Relaxed structures from a DFT study of the asymmetric 94° grain boundary (-1 -2 1)/(-3 -2 5) in FeB-type TiSi

They can include metastable forms and reference structures, such as a clean host or a free molecule. Learned potentials proposed many of the starting structures, and made any amorphous part.

A form of the boundary (158 Si and 158 Ti atoms), relaxed in r2SCAN:
316
Lattice="8.9674 0 -0.0032 3.9133 16.0695 0.0048 2.5677 1.2528 32.6785" pbc="T T T"
Si 5.471 14.801 0.14
Si 3.528 6.749 0.182
Ti 2.549 4.174 0.348
Si 7.575 6.399 0.335
Ti 4.478 12.21 0.303
Si 9.534 14.428 0.297
Ti 0.852 1.139 0.748
Ti 2.8 9.16 0.726
Ti 7.304 10.739 0.871
Ti 5.358 2.682 0.955
Si 9.545 5.493 1.335
Si 11.479 13.518 1.322
Ti 7.576 15.737 1.304
Ti 5.606 7.678 1.353
Si 6.587 13.138 1.44
Si 4.654 5.088 1.534
Si 7.76 2.579 1.847
Si 9.704 10.596 1.793
Si 4.809 10.232 1.922
Si 2.866 2.192 1.982
Ti 8.727 8.017 1.957
Ti 10.675 16.042 1.986
Ti 8.998 12.994 2.359
Ti 7.06 4.977 2.477
Ti 2.604 6.514 2.548
Ti 4.522 14.571 2.533
Ti 9.911 3.559 2.943
Ti 11.814 11.538 2.915
Si 4.784 1.235 3.02
Si 6.755 9.309 2.955
Si 8.861 0.905 3.109
Si 10.827 8.907 3.087
Si 6.95 14.442 3.386
Si 4.981 6.334 3.55
Si 9.124 6.066 3.603
Ti 5.934 11.834 3.592
Si 10.966 14.059 3.613
Ti 4.034 3.793 3.705
Ti 4.277 8.758 3.955
Ti 2.273 0.764 4.057
Ti 8.764 10.319 4.191
Ti 6.777 2.27 4.282
Ti 7.084 7.305 4.565
Si 3.933 13.171 4.62
Si 2.108 5.169 4.72
Si 8.039 12.77 4.707
Ti 8.992 15.334 4.706
Si 9.291 2.295 4.978
Si 6.141 4.673 4.988
Si 11.237 10.22 4.972
Si 6.217 9.766 5.225
Si 4.254 1.786 5.261
Ti 10.272 7.641 5.302
Ti 12.056 15.742 5.26
Ti 8.643 4.779 5.707
Ti 5.935 14.34 5.654
Ti 10.447 12.616 5.759
Ti 4.162 6.093 6.068
Ti 4.277 11.184 6.176
Si 8.163 8.86 6.285
Ti 2.301 3.201 6.393
Si 3.491 8.536 6.401
Si 1.208 0.731 6.563
Si 6.11 0.795 6.569
Ti 7.321 11.402 6.747
Si 6.645 6.239 6.808
Si 8.186 13.908 6.797
Ti 7.934 2.471 6.976
Si 12.664 13.837 6.976
Ti 5.128 3.226 7.127
Si 10.63 5.696 7.091
Ti 3.651 0.344 7.247
Ti 10.287 9.866 7.157
Ti 5.83 8.6 7.759
Ti 10.327 14.55 7.924
Si 12.107 16.228 7.916
Si 9.348 11.98 8.073
Ti 8.764 7.079 8.174
Ti 5.992 13.678 8.256
Si 3.58 4.834 8.382
Si 3.475 9.795 8.394
Si 5.398 11.172 8.415
Si 8.692 4.498 8.478
Si 8.156 9.605 8.573
Ti 2.951 7.331 8.735
Ti 11.865 12.182 8.675
Si 2.952 2.526 8.951
Ti 9.321 2.089 9.14
Si 6.731 3.195 9.088
Ti 6.033 5.646 9.131
Si 5.912 16.175 9.136
Si 8.172 15.044 9.287
Ti 6.254 0.785 9.581
Ti 7.373 11.614 9.942
Ti 10.339 9.909 9.983
Ti 12.95 14.973 10.035
Si 5.099 7.731 10.22
Si 9.802 12.504 10.243
Si 4.871 12.616 10.209
Ti 10.575 4.785 10.263
Si 8.108 5.982 10.541
Si 10.007 7.382 10.472
Ti 4.689 3.249 10.664
Si 3.961 5.694 10.749
Ti 4.505 10.156 10.688
Ti 7.51 8.5 10.778
Si 8.277 1.047 11.21
Si 4.243 0.759 11.256
Ti 7.759 3.563 11.34
Ti 1.798 1.8 11.472
Si 6.244 15.331 11.471
Ti 8.732 14.335 11.573
Ti 11.817 12.665 11.697
Si 11.085 15.109 11.73
Ti 3.055 7.719 12.059
Si 6.605 10.531 12.081
Ti 6.097 6.049 12.237
Si 9.526 8.861 12.333
Si 11.473 10.216 12.272
Ti 5.975 13.001 12.37
Si 5.465 8.496 12.542
Ti 8.988 11.386 12.489
Si 9.881 3.922 12.675
Si 5.761 3.609 12.943
Ti 9.193 6.391 12.886
Ti 6.275 1.111 12.953
Si 3.802 2.262 13.074
Ti 3.276 4.764 13.082
Ti 13.227 15.515 13.194
Si 8.718 1.926 13.35
Ti 4.537 10.561 13.825
Si 8.047 13.386 13.772
Ti 7.394 15.876 13.771
Si 12.95 13.066 13.936
Ti 7.577 8.913 13.997
Si 10.992 11.721 14.066
Ti 10.452 14.227 14.101
Si 11.302 6.816 14.349
Si 6.935 11.364 14.292
Ti 7.776 3.988 14.49
Si 7.226 6.477 14.559
Ti 10.648 9.268 14.64
Ti 1.853 2.314 14.75
Si 5.268 5.13 14.692
Ti 4.727 7.625 14.824
Si 10.186 4.794 14.892
Si 9.485 16.275 15.249
Ti 4.938 2.673 15.37
Ti 5.985 13.438 15.497
Si 5.444 15.939 15.461
Ti 7.992 1.009 15.634
Ti 9.037 11.799 15.712
Si 12.455 14.597 15.665
Si 8.39 14.267 15.912
Ti 9.24 6.85 16.124
Si 3.795 9.681 16.087
Ti 3.312 5.186 16.34
Si 8.691 9.348 16.299
Ti 12.125 12.149 16.339
Si 6.746 7.986 16.38
Si 11.642 7.654 16.592
Ti 6.197 10.485 16.555
Si 7.047 3.068 16.767
Si 2.982 2.738 17.014
Ti 6.399 5.535 16.967
Ti 7.445 16.326 17.045
Si 9.993 1.396 17.217
Ti 9.452 3.897 17.182
Ti 10.498 14.662 17.309
Si 5.952 1.06 17.43
Si 5.251 12.541 17.787
Ti 10.71 9.71 17.855
Ti 13.584 15.021 17.929
Ti 4.789 8.066 18.039
Si 10.169 12.204 17.987
Si 8.21 10.858 18.12
Ti 7.661 13.347 18.189
Si 4.135 10.519 18.33
Si 8.502 5.971 18.387
Ti 4.985 3.108 18.578
Si 4.445 5.614 18.613
Si 2.487 4.269 18.743
Ti 7.86 8.422 18.682
Ti 8.043 1.458 18.908
Si 7.39 3.949 18.907
Ti 10.9 6.774 18.854
Si 6.719 15.409 19.328
Ti 2.21 1.82 19.485
Ti 12.161 12.57 19.597
Si 11.635 15.073 19.605
Si 9.676 13.725 19.736
Ti 9.162 16.224 19.726
Ti 6.244 10.943 19.793
Si 5.556 13.413 20.004
Si 9.972 8.839 20.137
Ti 6.449 5.949 20.19
Ti 9.462 4.334 20.309
Si 5.911 8.474 20.346
Si 3.963 7.119 20.407
Ti 9.34 11.286 20.442
Si 8.832 6.804 20.598
Ti 12.382 9.616 20.62
Si 4.352 2.226 20.949
Ti 3.62 4.67 20.982
Ti 6.705 3 21.106
Si 9.193 2.004 21.208
Ti 13.639 15.535 21.207
Ti 7.678 13.772 21.339
Si 11.194 16.576 21.423
Si 7.159 16.287 21.469
Ti 7.926 8.835 21.901
Si 11.476 11.641 21.93
Ti 10.932 7.179 21.991
Ti 10.748 14.086 22.015
Si 7.328 11.353 22.138
Si 5.43 9.953 22.207
Si 5.635 4.831 22.436
Ti 4.862 12.55 22.416
Si 10.565 4.719 22.47
Si 10.338 9.603 22.459
Ti 2.487 2.361 22.644
Ti 8.064 5.721 22.737
Ti 5.098 7.426 22.696
Ti 9.183 16.55 23.098
Si 7.265 2.291 23.391
Si 9.525 1.16 23.543
Ti 9.404 11.689 23.547
Ti 6.116 15.246 23.539
Si 8.706 14.14 23.591
Si 12.485 14.809 23.728
Ti 12.486 10.004 23.944
Ti 3.572 5.153 24.004
Si 7.281 7.73 24.105
Si 6.745 12.837 24.201
Si 10.039 6.163 24.263
Si 11.962 7.54 24.285
Si 11.856 12.501 24.297
Ti 9.445 3.657 24.423
Ti 6.673 10.256 24.505
Si 6.089 5.355 24.606
Si 3.33 1.107 24.763
Ti 5.11 2.784 24.755
Ti 9.607 8.735 24.92
Ti 11.786 16.991 25.432
Ti 5.15 7.469 25.522
Si 4.807 11.639 25.588
Ti 10.309 14.109 25.552
Si 2.772 3.498 25.703
Ti 7.503 14.864 25.703
Si 7.251 3.427 25.882
Ti 8.116 5.933 25.932
Si 8.792 11.096 25.871
Si 9.326 16.539 26.11
Si 14.229 16.603 26.116
Si 11.946 8.799 26.278
Ti 13.136 14.134 26.286
Si 7.274 8.475 26.394
Ti 11.16 6.151 26.503
Ti 11.275 11.242 26.611
Ti 4.99 4.719 26.92
Ti 9.502 2.995 27.025
Ti 6.794 12.556 26.972
Ti 3.381 1.593 27.419
Ti 5.165 9.694 27.377
Si 11.183 15.549 27.418
Si 9.22 7.569 27.454
Si 4.2 7.115 27.707
Si 9.296 12.661 27.691
Si 6.146 15.04 27.701
Ti 6.445 2.001 27.972
Si 7.397 4.564 27.972
Si 13.329 12.166 27.959
Si 11.504 4.164 28.059
Ti 8.353 10.03 28.114
Ti 8.66 15.065 28.397
Ti 6.673 7.016 28.488
Ti 13.164 16.571 28.622
Ti 11.16 8.577 28.724
Ti 11.403 13.542 28.974
Si 4.471 3.276 29.066
Ti 9.503 5.501 29.087
Si 10.456 11.001 29.129
Si 6.313 11.268 29.076
Si 8.487 2.893 29.293
Si 4.61 8.428 29.592
Si 6.575 16.429 29.57
Si 8.681 8.026 29.723
Ti 5.526 13.776 29.736
Si 10.653 16.1 29.659
Ti 3.622 5.797 29.763
Ti 10.914 2.764 30.146
Ti 12.833 10.821 30.131
Ti 8.377 12.358 30.202
Ti 6.439 4.341 30.32
Ti 4.762 1.293 30.693
Ti 6.71 9.318 30.722
Si 12.571 15.143 30.697
Si 10.628 7.103 30.757
Si 7.677 14.756 30.832
Si 5.733 6.738 30.885
Si 10.783 12.247 31.144
Si 8.85 4.197 31.239
Ti 9.831 9.657 31.326
Si 5.892 11.842 31.344
Ti 7.861 1.598 31.374
Si 3.958 3.817 31.357
Ti 10.079 14.653 31.724
Ti 8.133 6.596 31.808
Ti 14.585 16.196 31.931
Ti 12.637 8.174 31.953
Si 7.862 10.936 32.344
Ti 12.888 13.161 32.331
Si 5.903 2.907 32.382
Ti 10.959 5.125 32.376
Si 9.966 2.534 32.539
Si 11.909 10.586 32.496

A form of the boundary (158 Si and 158 Ti atoms), relaxed in r2SCAN:
316
Lattice="8.9674 0 -0.0084 3.9133 16.0695 -0.0005 -4.1243 -5.3655 32.691" pbc="T T T"
Ti 7.701 4.774 0.111
Ti 9.684 12.861 0.066
Ti 6.026 1.748 0.513
Si 2.932 7.56 0.504
Ti 7.985 9.808 0.498
Si 4.891 15.625 0.521
Si 6.989 7.192 0.654
Si 8.965 15.257 0.663
Si 1.141 4.637 1.01
Si 3.121 12.726 0.967
Si 5.208 4.274 1.149
Ti 11.1 10.115 1.129
Si 7.192 12.363 1.11
Ti 9.135 2.059 1.167
Ti 9.393 7.05 1.547
Ti 11.37 15.119 1.582
Ti 3 0.605 1.745
Ti 4.934 8.629 1.713
Si 9.142 11.433 2.13
Ti 5.232 13.658 2.134
Si 7.165 3.333 2.199
Ti 3.234 5.574 2.154
Si 2.269 2.992 2.338
Si 4.228 11.05 2.257
Si 7.332 8.477 2.616
Si 5.421 0.482 2.67
Si 2.426 8.115 2.749
Si 0.493 0.105 2.824
Ti 6.337 5.886 2.788
Ti 8.352 13.964 2.794
Ti 6.647 10.897 3.131
Ti 4.677 2.885 3.245
Ti 9.18 4.386 3.405
Ti 11.143 12.499 3.359
Ti 9.435 9.424 3.724
Si 4.365 7.189 3.781
Si 6.375 15.26 3.817
Ti 7.518 1.407 3.936
Si 8.434 6.776 3.912
Si 10.45 14.924 4.005
Si 4.602 12.361 4.194
Si 2.591 4.288 4.346
Ti 3.558 9.729 4.379
Si 8.623 11.966 4.393
Ti 1.649 1.732 4.509
Si 6.724 3.956 4.455
Ti 1.873 6.669 4.805
Ti 3.857 14.755 4.944
Ti 6.359 8.211 4.996
Ti 4.473 0.27 5.051
Ti 4.712 5.231 5.425
Si 5.679 10.637 5.44
Si 10.549 11.042 5.401
Ti 6.68 13.279 5.449
Si 3.79 2.711 5.629
Si 8.668 3.042 5.617
Si 8.805 8.092 5.788
Si 3.81 7.687 6.046
Ti 9.761 13.584 6.04
Si 2.005 -0.227 6.07
Si 6.811 0.041 6.151
Ti 7.844 5.54 6.157
Ti 6.199 2.562 6.475
Ti 8.067 10.507 6.481
Ti 3.617 12.091 6.452
Ti 1.743 4.009 6.913
Ti 1.818 9.06 6.947
Si 5.745 6.841 7.118
Si 3.962 -1.098 7.231
Si 1.021 6.458 7.247
Ti -0.025 0.979 7.267
Ti 4.871 9.38 7.537
Si 5.908 11.762 7.466
Si 11.785 14.401 7.525
Ti 3.22 1.468 7.659
Si 4.31 3.974 7.689
Si 10.34 11.683 7.719
Ti 5.352 14.152 7.838
Si 8.099 3.568 7.988
Ti 7.834 7.882 7.995
Ti 8.067 12.731 8.246
Ti 3.362 6.476 8.507
Si 6.869 10.055 8.88
Ti 5.995 -0.364 8.955
Ti 6.301 5.152 9.009
Si 3.572 12.178 9.027
Si 1.644 0.27 9.18
Ti 5.984 2.419 9.218
Si 1.106 2.712 9.209
Si 9.993 7.791 9.221
Si 2.875 9.264 9.158
Si 5.633 7.675 9.389
Ti 9.302 10.218 9.494
Ti 9.357 5.329 9.566
Si 8.199 1.043 9.914
Si 5.761 12.624 9.892
Ti -0.012 -1.363 9.953
Si 3.997 1.1 10
Ti 3.403 3.705 9.994
Ti 3.397 -1.374 10.345
Ti 4.805 9.853 10.648
Si 8.161 12.268 10.601
Ti 10.501 13.193 10.602
Ti 7.842 7.935 10.804
Si 2.425 10.842 10.893
Si 2.512 5.86 11.033
Si 7.157 10.297 11.249
Ti 7.988 3.099 11.283
Si 5.537 4.047 11.319
Si 7.413 5.526 11.335
Ti 1.808 1.286 11.493
Ti 1.97 8.341 11.509
Si 1.391 3.825 11.627
Ti 4.921 6.584 11.598
Si 5.616 -0.761 11.728
Si 1.546 -1.191 12.16
Ti 5.067 1.708 12.159
Si 3.593 13.412 12.234
Ti -0.919 -0.064 12.333
Ti 6.189 12.408 12.375
Ti 9.289 10.795 12.48
Si 8.565 13.302 12.616
Ti 0.474 5.85 12.925
Si 4.056 8.667 12.865
Ti 3.51 4.186 13.082
Si 8.914 8.335 13.104
Si 6.948 6.969 13.178
Ti 3.359 11.099 13.181
Si 2.883 6.636 13.366
Ti 6.407 9.447 13.425
Si 7.198 2.063 13.516
Ti 3.608 -0.742 13.686
Si 3.063 1.748 13.725
Ti 6.565 4.526 13.742
Si 1.105 0.365 13.907
Ti 0.617 2.896 13.944
Ti 10.646 13.653 13.98
Si 6.03 0.035 14.056
Ti 0.81 -2.111 14.583
Si 5.435 11.49 14.578
Ti 1.955 8.683 14.657
Si 10.361 11.194 14.745
Ti 4.982 7.033 14.843
Si 8.429 9.831 14.908
Ti 7.844 12.325 14.883
Si 4.33 9.475 15.128
Si 8.671 4.937 15.217
Ti 5.12 2.103 15.278
Si 4.599 4.6 15.43
Ti -0.851 0.432 15.531
Si 2.631 3.259 15.529
Ti 8.061 7.385 15.49
Si 7.529 2.917 15.741
Ti 2.111 5.751 15.671
Si 2.932 -1.675 15.975
Ti 2.28 0.801 16.146
Si -1.107 -2.017 16.242
Ti 3.388 11.558 16.314
Ti 5.338 -0.848 16.374
Si 9.833 12.727 16.446
Ti 6.446 9.91 16.543
Si 5.794 12.385 16.714
Si 1.197 7.793 16.947
Ti 6.615 4.959 17.017
Ti 0.665 3.325 17.198
Si 6.095 7.451 17.159
Ti 9.577 10.278 17.157
Si 4.127 6.11 17.258
Ti 3.606 8.607 17.41
Si 0.055 5.773 17.471
Si 4.396 1.236 17.56
Ti 0.882 -1.614 17.806
Si 0.296 0.879 17.78
Ti 3.744 3.677 17.845
Si -1.635 -0.484 17.944
Ti 6.771 2.028 18.032
Si 3.291 -0.779 18.11
Ti 7.916 12.821 18.105
Si 2.696 10.675 18.632
Ti -1.92 -2.943 18.708
Ti 8.109 7.814 18.745
Si 7.621 10.346 18.781
Ti 2.161 6.184 18.947
Si 5.662 8.962 18.963
Ti 5.118 11.453 19.002
Si 1.528 8.648 19.172
Ti 2.319 1.264 19.263
Si 5.843 4.074 19.322
Ti 5.367 -0.389 19.507
Si 1.778 3.741 19.51
Si -0.189 2.375 19.584
Ti 5.216 6.525 19.606
Si 4.67 2.043 19.823
Ti 8.252 4.86 19.763
Si 0.161 -2.592 20.072
Ti -0.563 -0.084 20.208
Ti 2.537 -1.697 20.313
Ti 9.645 10.774 20.355
Si 5.133 -2.701 20.454
Ti 3.659 9.003 20.53
Si 7.18 11.901 20.529
Si 3.11 11.472 20.96
Ti 3.805 4.127 21.09
Si 7.335 6.885 21.061
Ti 6.756 2.369 21.18
Ti 6.918 9.425 21.195
Si 1.569 0.413 21.439
Si 1.312 5.185 21.353
Si 3.189 6.664 21.369
Ti 0.738 7.611 21.405
Si 6.214 4.85 21.655
Si 6.301 -0.131 21.795
Ti 0.884 2.776 21.884
Ti 3.921 0.857 22.04
Ti -1.775 -2.483 22.086
Si 0.565 -1.557 22.087
Ti 5.329 12.084 22.344
Ti 5.323 7.005 22.694
Si 4.729 9.61 22.688
Ti 8.738 12.074 22.735
Si 2.965 -1.914 22.797
Si 0.527 9.668 22.774
Ti -0.632 5.381 23.122
Ti -0.576 0.493 23.194
Si 3.093 3.035 23.299
Si 5.851 1.446 23.53
Si -1.267 2.92 23.467
Si 7.62 7.999 23.479
Ti 2.742 8.291 23.471
Si 7.082 10.441 23.508
Si 5.154 -1.467 23.661
Ti 2.424 5.559 23.679
Ti 2.731 11.075 23.734
Si 1.857 0.655 23.808
Ti 5.364 4.234 24.181
Ti 0.659 -2.02 24.442
Ti 0.892 2.829 24.693
Si 0.627 7.142 24.7
Ti 3.373 -3.442 24.85
Si -1.614 -0.973 24.969
Si 4.416 6.736 24.999
Ti 5.506 9.242 25.029
Si -3.059 -3.691 25.163
Si 2.818 -1.052 25.223
Ti 3.855 1.331 25.151
Si 7.705 4.253 25.442
Ti 8.751 9.732 25.421
Si 4.764 11.809 25.457
Si 2.981 3.87 25.57
Ti 6.908 1.65 25.741
Ti 6.982 6.702 25.776
Ti 5.109 -1.381 26.236
Ti 0.659 0.203 26.207
Ti 2.527 8.148 26.214
Ti 0.882 5.17 26.531
Si 1.915 10.67 26.538
Ti -1.035 -2.873 26.648
Si 4.916 3.023 26.642
Si 6.721 10.938 26.619
Si -0.079 2.618 26.9
Si 0.058 7.668 27.071
Si 4.935 7.999 27.059
Ti 2.046 -2.568 27.239
Si 3.046 0.073 27.248
Si -1.823 -0.331 27.287
Ti 4.014 5.479 27.264
Ti 4.253 10.44 27.638
Ti 4.869 -4.044 27.744
Ti 2.367 2.5 27.692
Ti 6.853 4.041 27.884
Si 2.002 6.755 28.233
Ti 7.076 8.978 28.179
Si 0.103 -1.255 28.295
Ti 5.168 0.982 28.309
Si 6.135 6.422 28.342
Si 4.124 -1.651 28.494
Si -1.724 -4.213 28.683
Si 0.292 3.935 28.776
Ti 1.208 9.303 28.752
Si 2.35 -4.55 28.872
Si 4.361 3.521 28.907
Ti -0.709 1.286 28.964
Ti -2.417 -1.788 29.329
Ti -0.455 6.325 29.284
Ti 4.049 7.825 29.443
Ti 2.079 -0.186 29.557
Ti 0.374 -3.253 29.894
Si 6.3 2.595 29.94
Ti 2.389 4.824 29.901
Si 8.233 10.605 29.865
Si 3.305 10.229 30.018
Si 1.394 2.234 30.072
Si 6.457 7.718 30.35
Si 4.498 -0.34 30.431
Ti 5.492 5.136 30.534
Si 1.561 7.377 30.49
Ti 3.494 -2.948 30.555
Si -0.416 -0.723 30.558
Ti 5.726 10.106 30.944
Ti 3.792 2.081 30.975
Ti -2.644 -4.409 31.106
Ti -0.667 3.66 31.141
Si 3.518 6.436 31.539
Ti -0.41 8.652 31.521
Si 1.534 -1.653 31.579
Ti -2.374 0.595 31.56
Si 5.605 -2.016 31.721
Si 7.584 6.073 31.678
Si -0.239 -4.546 32.026
Si 1.737 3.518 32.035
Si 3.834 -4.915 32.168
Ti 0.741 0.903 32.191
Si 5.794 3.151 32.184
Ti 2.7 8.963 32.175
Ti -0.958 -2.15 32.622
Ti 1.025 5.936 32.577
